Relaxed structures from a DFT study of an O vacancy holding one H in amorphous In-Si oxide (In:Si = 14:1)

They can include metastable forms and reference structures, such as a clean host or a free molecule. Learned potentials proposed many of the starting structures, and made any amorphous part.

A periodic cell (HIn56O91Si4, charge +1), relaxed in r2SCAN:
152
Lattice="12.577 0 0 0 12.577 0 0 0 12.577" pbc="T T T"
Si 6.322 4.753 0.035
In 11.008 0.49 0.135
In 0.231 3.571 0.204
In 3.155 9.07 0.318
In 4.244 12.208 0.321
O 3.19 6.694 0.517
O 7.276 1.724 0.592
O 7.718 8.666 0.648
O 7.337 11.421 0.629
In 9.041 2.886 0.714
O 2.22 3.277 0.664
O 4.944 4.18 0.675
O 1.191 8.799 0.722
In 1.055 6.773 0.844
O 12.358 11.538 0.758
O 7.653 4.519 0.885
O 11.348 7.368 0.891
In 11.787 9.477 0.863
O 2.5 11.142 0.854
O 4.358 1.63 1.01
O 12.169 1.885 1.171
O 0.296 5.029 1.711
In 6.011 9.947 1.664
In 10.745 5.533 1.812
O 9.734 0.949 1.855
O 9.888 10.323 1.852
In 4.235 5.685 1.993
O 4.337 8.69 2.119
In 6.042 1.552 2.323
O 8.969 6.49 2.335
O 5.045 11.815 2.276
In 8.439 11.95 2.307
In 2.917 2.338 2.425
O 9.776 3.754 2.515
In 8.86 8.491 2.457
In 1.084 11.445 2.468
O 12.407 9.654 2.933
In 11.163 2.062 3.041
In 7.815 4.941 3.062
O 1.525 7.083 3.104
O 2.076 0.584 3.246
O 3.168 4.323 3.221
O 5.861 6.243 3.232
O 7.483 9.96 3.234
O 6.638 3.283 3.449
O 12.015 0.011 3.583
In 2.998 8.495 3.636
O 7.251 0.421 3.673
H 0.241 3.093 3.667
In 1.181 4.997 3.679
O 4.435 1.62 3.929
In 10.853 10.703 3.879
O 11.697 5.819 3.96
O 2.302 10.39 4.029
In 12.212 7.865 4.073
In 3.872 12.043 4.061
O 10.11 8.537 4.226
Si 5.565 6.615 4.816
O 9.293 11.786 4.812
O 10.173 2.515 4.901
O 3.99 7.137 4.923
O 8.557 5.566 5.004
In 0.716 0.753 5.085
In 8.433 1.367 5.086
In 5.249 3.19 5.063
In 7.284 10.705 5.202
O 5.118 10.813 5.197
In 10.564 4.994 5.502
O 6.534 7.718 5.512
O 5.761 5.199 5.632
O 0.911 8.094 5.737
O 11.914 10.558 5.687
O 1.731 5.212 5.762
In 8.773 7.664 5.834
O 1.64 2.503 5.871
O 2.422 12.255 5.901
In 1.407 10.266 6.135
O 6.999 2.468 6.251
O 12.145 3.947 6.534
Si 1.191 3.912 6.602
O 8.624 9.602 6.597
O 11.976 0.719 6.698
In 7.543 4.571 6.721
O 10.611 6.837 6.713
In 2.682 7.01 6.691
In 10.508 11.755 6.69
O 4.16 3.122 6.816
In 3.105 1.379 7.004
In 10.708 2.394 7.027
O 6.971 11.659 7.025
O 9.141 0.89 7.136
O 3.09 9.245 7.101
O 9.546 4.205 7.213
In 4.737 10.814 7.259
In 12.252 7.864 7.544
O 7.916 6.62 7.624
O 4.817 0.387 7.814
In 6.955 0.979 7.933
O 4.226 6.265 7.892
In 5.991 7.328 7.98
O 0.484 9.816 8.047
O 1.735 3.964 8.14
O 6.005 9.409 8.251
O 6.36 4.363 8.53
O 1.427 7.063 8.459
In 7.995 10.392 8.492
In 4.127 4.197 8.608
O 2.05 0.761 8.669
In 9.645 6.098 8.7
O 10.221 11.164 8.703
O 11.049 2.07 9.071
O 11.093 8.117 9.246
In 2.248 9.266 9.185
O 3.826 10.81 9.301
O 11.413 5.375 9.527
O 7.865 12.289 9.53
In 0.501 1.618 9.579
O 7.223 2.114 9.712
In 1.053 5.292 9.732
In 3.889 0.384 9.773
In 9.872 0.444 9.781
Si 7.213 3.724 9.776
O 8.709 4.315 9.77
In 11.679 10.094 9.765
O 4.206 2.504 9.94
O 5.839 7.415 10.118
O 3.165 4.951 10.422
In 5.337 9.69 10.355
In 10.618 3.693 10.499
O 7.584 9.56 10.495
O 0.375 3.363 10.701
O 9.186 6.767 10.74
O 0.968 10.075 10.679
O 12.116 0.126 10.754
O 3.408 8.471 10.78
O 6.399 4.176 11.113
In 4.179 6.563 11.149
O 5.394 12.415 11.149
In 11.161 7.148 11.214
In 7.324 0.449 11.522
O 2.681 0.629 11.526
O 9.804 2.002 11.506
O 0.505 6.333 11.458
In 7.462 7.49 11.467
O 10.722 9.399 11.62
O 9.459 12.074 11.666
In 1.223 11.768 11.78
In 3.666 2.898 11.861
In 8.785 10.189 12.14
O 4.947 10.041 12.391
O 10.739 4.367 12.536
O 5.98 6.353 12.528

A periodic cell (HIn56O91Si4, charge +1), relaxed in HSE06:
152
Lattice="12.577 0 0 0 12.577 0 0 0 12.577" pbc="T T T"
Si 6.33 4.748 0.012
In 11.013 0.495 0.141
In 0.23 3.569 0.215
In 3.152 9.09 0.321
In 4.243 12.21 0.336
O 3.197 6.69 0.53
O 7.299 1.696 0.615
O 4.939 4.184 0.631
O 7.742 8.667 0.63
O 7.352 11.403 0.622
In 9.041 2.883 0.716
O 2.211 3.224 0.661
O 1.185 8.798 0.691
In 1.054 6.781 0.82
O 12.36 11.538 0.769
O 7.638 4.505 0.889
O 11.341 7.372 0.874
In 11.787 9.479 0.868
O 2.495 11.148 0.862
O 4.368 1.628 1.042
O 12.145 1.902 1.176
O 0.293 5.048 1.695
In 6.013 9.958 1.654
In 10.735 5.539 1.796
O 9.746 0.937 1.855
O 9.89 10.323 1.886
In 4.22 5.631 1.98
O 4.324 8.738 2.11
In 6.056 1.558 2.338
O 8.964 6.495 2.343
O 5.048 11.811 2.278
In 8.445 11.951 2.283
In 2.915 2.321 2.438
O 9.769 3.761 2.503
In 8.856 8.497 2.461
In 1.083 11.44 2.48
O 12.402 9.656 2.935
In 11.154 2.062 3.042
In 7.816 4.936 3.06
O 1.514 7.098 3.1
O 2.09 0.569 3.25
O 3.119 4.312 3.183
O 5.818 6.226 3.223
O 7.471 9.952 3.236
O 6.616 3.297 3.443
O 12.03 0.01 3.591
In 3.004 8.483 3.621
O 7.293 0.427 3.658
H 0.231 3.094 3.664
In 1.164 5.014 3.666
O 4.446 1.61 3.937
In 10.856 10.703 3.895
O 11.692 5.831 3.958
O 2.313 10.372 4.036
In 12.213 7.871 4.071
In 3.876 12.034 4.06
O 10.11 8.532 4.233
Si 5.542 6.583 4.812
O 10.169 2.475 4.891
O 3.975 7.131 4.923
O 9.303 11.76 4.86
O 8.562 5.564 5.001
In 0.72 0.753 5.088
In 8.454 1.329 5.105
In 5.274 3.143 5.091
In 7.29 10.695 5.21
O 5.131 10.849 5.221
In 10.569 5.024 5.51
O 6.516 7.672 5.514
O 5.758 5.162 5.61
O 1.723 5.208 5.745
O 0.891 8.092 5.743
O 11.93 10.594 5.691
In 8.759 7.647 5.838
O 1.64 2.499 5.876
O 2.409 12.257 5.908
In 1.408 10.254 6.133
O 7.02 2.45 6.248
O 12.138 3.947 6.504
Si 1.184 3.913 6.588
O 8.555 9.56 6.607
O 11.985 0.749 6.695
In 7.54 4.57 6.712
O 10.6 6.843 6.734
In 2.679 7.005 6.695
In 10.546 11.791 6.706
O 4.167 3.097 6.835
In 3.089 1.373 7.023
In 10.708 2.407 7.025
O 6.987 11.672 7.026
O 9.159 0.896 7.145
O 3.082 9.26 7.114
O 9.542 4.205 7.187
In 4.737 10.823 7.269
O 7.906 6.602 7.627
In 12.258 7.852 7.554
O 4.813 0.383 7.829
O 4.251 6.262 7.848
In 6.961 0.973 7.936
In 5.992 7.343 7.968
O 0.487 9.798 8.043
O 1.711 3.974 8.127
O 5.995 9.416 8.249
O 1.425 7.05 8.439
O 6.368 4.344 8.522
In 7.983 10.403 8.486
In 4.133 4.202 8.607
O 2.054 0.797 8.702
In 9.635 6.077 8.7
O 10.243 11.179 8.704
O 11.047 2.066 9.072
In 2.251 9.301 9.186
O 11.121 8.118 9.259
O 3.844 10.818 9.314
O 11.4 5.369 9.526
O 7.877 12.287 9.54
In 0.494 1.638 9.595
O 7.239 2.104 9.693
In 1.05 5.299 9.727
In 3.901 0.395 9.786
In 9.873 0.45 9.794
Si 7.228 3.71 9.76
O 8.721 4.303 9.753
In 11.682 10.081 9.758
O 4.186 2.523 9.964
O 5.824 7.438 10.114
O 3.163 5.007 10.367
In 5.327 9.666 10.351
In 10.623 3.691 10.509
O 7.581 9.566 10.482
O 0.969 10.134 10.648
O 0.367 3.377 10.712
O 9.182 6.783 10.721
O 12.134 0.176 10.797
O 3.391 8.48 10.786
O 6.436 4.15 11.107
In 4.168 6.577 11.155
In 11.154 7.151 11.207
O 5.392 12.477 11.185
O 0.494 6.345 11.443
In 7.462 7.5 11.45
In 7.33 0.442 11.535
O 2.704 0.609 11.543
O 9.801 2.009 11.513
O 10.728 9.414 11.625
O 9.466 12.079 11.673
In 1.219 11.784 11.797
In 3.674 2.842 11.892
In 8.788 10.189 12.115
O 4.946 10.05 12.379
O 10.739 4.368 12.537
O 5.995 6.343 12.485

A periodic cell (In56O92Si4), relaxed in r2SCAN:
152
Lattice="12.577 0 0 0 12.577 0 0 0 12.577" pbc="T T T"
In 10.979 0.428 0.011
In 0.234 3.557 0.194
In 3.173 9.059 0.319
In 4.178 12.241 0.407
O 7.246 1.681 0.637
O 4.989 4.132 0.614
O 3.243 6.665 0.564
O 7.719 8.643 0.638
O 7.379 11.376 0.647
In 9.043 2.824 0.701
O 2.229 3.384 0.669
O 1.223 8.769 0.808
O 12.339 11.499 0.76
O 7.691 4.476 0.877
In 1.09 6.74 0.879
O 11.342 7.356 0.86
In 11.799 9.443 0.886
O 2.493 11.098 0.866
O 12.163 1.809 1.019
O 4.234 1.649 1.116
O 0.272 5.017 1.712
In 6.014 9.949 1.657
O 9.758 0.903 1.778
In 10.738 5.51 1.778
O 9.886 10.302 1.861
In 4.254 5.551 1.998
O 4.333 8.742 2.126
O 8.968 6.465 2.32
O 5.081 11.824 2.296
In 8.448 11.952 2.339
In 5.959 1.563 2.364
In 8.857 8.472 2.448
In 2.684 2.346 2.492
O 9.797 3.709 2.49
In 1.057 11.37 2.493
In 11.228 2.016 2.95
In 7.821 4.915 3.05
O 12.386 9.598 2.962
O 1.516 7.029 3.135
O 2.139 0.435 3.182
O 5.854 6.251 3.216
O 7.484 9.954 3.231
O 3.222 4.293 3.292
O 6.53 3.344 3.404
O 0.617 2.786 3.568
In 2.982 8.457 3.62
O 12.023 12.518 3.58
O 7.273 0.476 3.659
In 1.167 4.902 3.698
In 10.846 10.675 3.902
O 4.377 1.603 3.999
O 11.695 5.777 3.971
In 12.22 7.818 4.105
O 2.289 10.338 4.062
In 3.864 12.025 4.078
O 10.092 8.492 4.221
Si 5.562 6.619 4.801
O 9.283 11.782 4.815
In 0.762 0.979 4.933
O 10.236 2.473 4.864
O 3.998 7.155 4.939
In 5.177 3.222 5.045
O 8.565 5.54 4.992
In 8.482 1.351 5.095
In 7.272 10.665 5.205
O 5.109 10.786 5.206
In 10.578 4.998 5.526
O 6.547 7.718 5.485
O 5.758 5.21 5.632
O 11.831 10.422 5.743
O 1.744 5.251 5.771
In 8.772 7.652 5.82
O 0.909 8.12 5.764
O 2.392 12.304 5.864
O 1.692 2.549 6.047
In 1.384 10.351 6.129
O 7.008 2.465 6.194
O 12.03 0.719 6.593
O 12.177 3.992 6.593
O 8.584 9.576 6.599
Si 1.225 3.982 6.662
In 7.551 4.55 6.697
O 10.624 6.863 6.731
In 2.67 7.048 6.705
In 10.553 11.779 6.694
O 4.262 3.059 6.896
In 3.103 1.355 7.033
In 10.779 2.385 6.992
O 6.981 11.682 6.983
O 3.068 9.285 7.118
O 9.18 0.896 7.179
O 9.558 4.176 7.199
In 4.712 10.784 7.267
In 12.239 8.009 7.539
O 7.927 6.61 7.603
O 4.783 0.334 7.846
In 6.847 0.994 7.859
O 4.222 6.274 7.889
In 6 7.309 7.96
O 0.501 9.961 8.072
O 1.805 4.105 8.177
O 6.001 9.398 8.237
O 6.395 4.401 8.543
O 1.419 7.168 8.481
In 7.977 10.41 8.483
In 4.137 4.201 8.635
O 2.046 0.76 8.71
In 9.678 6.159 8.689
O 10.133 11.253 8.706
O 11.047 2.065 9.058
O 11.112 8.261 9.242
In 2.226 9.264 9.207
O 3.835 10.798 9.356
O 7.54 2.165 9.47
O 11.45 5.453 9.541
O 7.621 12.264 9.535
In 9.559 0.623 9.628
In 0.462 1.555 9.624
Si 7.326 3.744 9.719
In 3.861 0.371 9.819
O 8.771 4.443 9.785
In 1.083 5.353 9.75
In 11.675 10.279 9.791
O 4.232 2.492 9.966
O 5.849 7.406 10.101
O 3.188 4.958 10.439
In 5.335 9.63 10.351
In 10.66 3.724 10.479
O 7.58 9.554 10.497
O 0.365 3.359 10.675
O 9.244 6.869 10.709
O 0.962 10.007 10.732
O 12.136 12.556 10.709
O 3.419 8.442 10.803
O 6.519 3.987 11.111
In 4.207 6.544 11.184
In 11.226 7.236 11.171
O 5.313 12.567 11.277
O 9.781 2.015 11.448
In 7.49 7.484 11.441
O 0.558 6.394 11.466
O 9.391 12.078 11.539
In 7.287 0.325 11.631
O 2.614 0.655 11.558
O 10.75 9.454 11.631
In 1.229 11.72 11.812
In 3.662 2.844 11.901
In 8.813 10.166 12.133
O 6.051 6.267 12.435
O 4.96 10.062 12.378
O 10.752 4.345 12.52
Si 6.382 4.67 12.561

A periodic cell (In56O92Si4), relaxed in HSE06:
152
Lattice="12.577 0 0 0 12.577 0 0 0 12.577" pbc="T T T"
In 10.977 0.431 0.015
In 0.222 3.558 0.191
In 3.171 9.074 0.323
In 4.173 12.237 0.425
O 2.208 3.318 0.648
O 4.984 4.135 0.579
O 3.251 6.659 0.561
O 7.743 8.636 0.622
O 7.263 1.646 0.666
In 9.039 2.812 0.705
O 7.395 11.351 0.656
O 11.333 7.364 0.847
O 1.216 8.762 0.765
O 12.341 11.502 0.771
O 7.674 4.455 0.886
In 1.094 6.743 0.859
In 11.802 9.447 0.892
O 2.486 11.097 0.878
O 12.124 1.832 1.018
O 4.245 1.642 1.148
O 0.267 5.032 1.694
In 6.012 9.952 1.66
O 9.764 0.888 1.78
In 10.729 5.515 1.755
O 9.887 10.294 1.895
In 4.249 5.524 1.98
O 4.322 8.761 2.12
O 8.966 6.463 2.328
O 5.077 11.814 2.302
In 8.462 11.943 2.332
In 5.974 1.553 2.384
In 2.675 2.342 2.494
O 9.799 3.712 2.471
In 8.856 8.47 2.452
In 1.059 11.374 2.508
In 11.221 2.01 2.952
O 12.389 9.599 2.961
In 7.835 4.899 3.054
O 1.508 7.044 3.124
O 2.151 0.435 3.191
O 3.167 4.298 3.231
O 5.822 6.222 3.217
O 7.47 9.932 3.237
O 6.553 3.326 3.419
O 0.609 2.781 3.566
In 2.987 8.446 3.611
O 12.042 12.51 3.588
O 7.296 0.453 3.661
In 1.149 4.905 3.68
In 10.855 10.668 3.916
O 4.399 1.596 4.009
O 11.698 5.787 3.977
In 12.229 7.82 4.098
O 2.299 10.324 4.069
In 3.865 12.027 4.085
O 10.095 8.482 4.228
O 10.229 2.417 4.845
Si 5.539 6.577 4.804
O 9.296 11.754 4.838
In 0.763 0.989 4.933
O 3.982 7.14 4.934
O 8.573 5.549 4.996
In 8.494 1.314 5.109
In 5.232 3.158 5.087
In 7.276 10.679 5.205
O 5.12 10.827 5.231
O 6.52 7.663 5.505
In 10.59 5.052 5.551
O 5.756 5.162 5.615
O 11.845 10.458 5.747
O 1.733 5.252 5.753
In 8.755 7.649 5.824
O 0.891 8.118 5.771
O 2.381 12.309 5.871
O 1.697 2.552 6.048
In 1.386 10.345 6.126
O 7.032 2.451 6.204
O 12.044 0.751 6.595
Si 1.218 3.987 6.646
O 12.172 3.99 6.565
O 8.514 9.549 6.603
In 7.556 4.56 6.699
In 2.667 7.042 6.705
In 10.589 11.813 6.704
O 10.612 6.884 6.761
O 4.268 3.029 6.919
In 10.772 2.396 6.977
O 7.005 11.707 6.98
In 3.081 1.351 7.056
O 3.062 9.3 7.126
O 9.206 0.892 7.171
O 9.559 4.176 7.17
In 4.702 10.789 7.276
O 7.92 6.604 7.611
In 12.25 8.006 7.554
O 4.247 6.276 7.842
O 4.775 0.33 7.861
In 6.835 0.993 7.863
In 6.001 7.338 7.942
O 0.502 9.953 8.065
O 1.787 4.126 8.16
O 5.992 9.419 8.238
O 6.399 4.394 8.545
O 1.427 7.174 8.472
In 7.965 10.434 8.476
In 4.136 4.207 8.63
O 2.046 0.798 8.747
In 9.671 6.167 8.699
O 10.145 11.266 8.705
O 11.033 2.067 9.052
In 2.227 9.285 9.207
O 11.146 8.267 9.261
O 7.583 2.175 9.412
O 3.843 10.806 9.366
O 11.439 5.453 9.536
O 7.622 12.277 9.548
In 9.545 0.637 9.632
In 0.437 1.568 9.626
Si 7.344 3.737 9.703
In 1.077 5.362 9.742
In 3.867 0.378 9.834
O 8.778 4.455 9.774
In 11.675 10.275 9.786
O 4.205 2.508 9.99
O 5.837 7.441 10.091
O 3.185 5.02 10.377
In 5.327 9.629 10.352
In 10.657 3.729 10.48
O 7.576 9.571 10.488
O 12.149 0.015 10.742
O 0.347 3.364 10.675
O 9.242 6.899 10.693
O 0.965 10.058 10.703
O 3.409 8.458 10.811
O 6.563 3.929 11.114
In 4.202 6.562 11.176
In 11.222 7.24 11.174
O 5.313 0.031 11.309
In 7.486 7.498 11.421
O 9.774 2.025 11.453
O 0.542 6.39 11.457
O 9.386 12.084 11.548
O 2.644 0.618 11.582
O 10.757 9.471 11.64
In 7.288 0.296 11.662
In 1.223 11.729 11.829
In 3.674 2.787 11.933
In 8.818 10.16 12.116
O 6.07 6.24 12.372
O 4.962 10.066 12.378
O 10.753 4.357 12.509
Si 6.39 4.65 12.539
